Relaxed structures: R-3m KLaO2(10-14) on P-3m1 La2O3(01-11)

4 cells of KLaO2(10-14) on 4 of La2O3(01-11), with [1-210] along [1-213]; the film is strained by +1.8% and −3.4% in the plane and +0.8% along its normal. The learned potential PET-MAD placed the film on the substrate, for up to three pairs of terminations. DFT then relaxed up to 6 Å on each side of the interface, with the rest of the substrate held and the rest of the film rigid, and the same atoms of each slab alone.

The strained slab of R-3m KLaO2(10-14) alone (28 K, 28 La and 56 O atoms), relaxed in r2SCAN+rVV10:
112
Lattice="-1.9621 6.9629 0 -13.7343 -6.9629 0 0 0 30.24" pbc="T T F"
K -7.785 -1.432 7.085
K -0.425 0.306 7.088
K -8.766 2.05 7.087
K -1.407 3.788 7.085
O -12.485 -4.493 7.15
La -11.537 -2.361 7.222
O -13.466 -1.011 7.15
La -4.179 -0.621 7.222
O -6.108 0.729 7.15
La -12.518 1.12 7.222
La -5.16 2.86 7.222
O -7.089 4.211 7.15
O -9.441 -3.67 7.385
O -10.422 -0.189 7.385
O -3.065 1.551 7.385
O -4.046 5.032 7.385
O -11.277 -2.304 9.558
O -3.919 -0.564 9.558
O -12.258 1.178 9.558
O -4.9 2.918 9.558
K -12.897 -4.499 9.84
La -9.193 -3.622 9.782
K -5.539 -2.76 9.84
K -13.879 -1.018 9.84
La -10.174 -0.14 9.782
K -6.519 0.721 9.841
La -2.816 1.6 9.782
La -3.797 5.081 9.782
O -8.148 -1.472 10.005
O -0.79 0.268 10.005
O -9.129 2.009 10.005
O -1.771 3.75 10.005
O -9.014 -3.582 12.263
O -9.995 -0.101 12.263
O -2.638 1.64 12.263
O -3.619 5.121 12.263
K -11.618 -2.313 12.467
La -7.943 -1.439 12.467
K -4.261 -0.572 12.467
La -0.585 0.302 12.467
K -12.599 1.169 12.467
La -8.924 2.043 12.467
K -5.242 2.91 12.467
La -1.566 3.783 12.467
O -13.242 -4.516 12.668
O -5.885 -2.775 12.668
O -14.223 -1.035 12.668
O -6.866 0.706 12.668
O -7.712 -1.418 14.92
O -0.355 0.323 14.92
O -8.693 2.064 14.92
O -1.336 3.805 14.92
La -13.018 -4.496 15.124
K -9.336 -3.629 15.124
La -5.66 -2.755 15.124
La -13.999 -1.015 15.124
K -10.317 -0.148 15.124
La -6.641 0.726 15.124
K -2.959 1.593 15.124
K -3.94 5.074 15.124
O -11.941 -2.351 15.325
O -4.583 -0.611 15.325
O -12.922 1.13 15.325
O -5.564 2.871 15.325
O -12.787 -4.475 17.577
O -5.43 -2.734 17.577
O -13.768 -0.993 17.577
O -6.411 0.747 17.577
La -11.716 -2.331 17.78
K -8.034 -1.465 17.781
La -4.358 -0.591 17.78
K -0.676 0.276 17.781
La -12.697 1.15 17.78
K -9.015 2.017 17.781
La -5.339 2.891 17.78
K -1.657 3.758 17.781
O -9.658 -3.668 17.982
O -10.639 -0.187 17.982
O -3.281 1.554 17.982
O -4.262 5.036 17.982
O -11.522 -2.297 20.219
O -4.164 -0.556 20.219
O -12.503 1.185 20.219
O -5.145 2.925 20.219
K -13.133 -4.496 20.407
K -5.776 -2.755 20.407
K -14.114 -1.015 20.407
K -6.757 0.726 20.407
La -9.493 -3.629 20.468
La -10.474 -0.148 20.468
La -3.117 1.593 20.468
La -4.098 5.075 20.468
O -8.399 -1.465 20.674
O -1.041 0.275 20.674
O -9.38 2.016 20.674
O -2.022 3.757 20.674
O -9.255 -3.582 22.841
O -10.236 -0.1 22.841
O -2.878 1.641 22.841
O -3.859 5.122 22.841
La -8.124 -1.404 23.027
La -0.766 0.337 23.027
La -9.105 2.078 23.027
La -1.748 3.819 23.027
O -13.564 -4.495 23.088
O -6.206 -2.755 23.088
O -14.545 -1.014 23.088
O -7.187 0.727 23.088
K -11.885 -2.354 23.2
K -4.528 -0.614 23.2
K -12.866 1.127 23.2
K -5.509 2.868 23.2
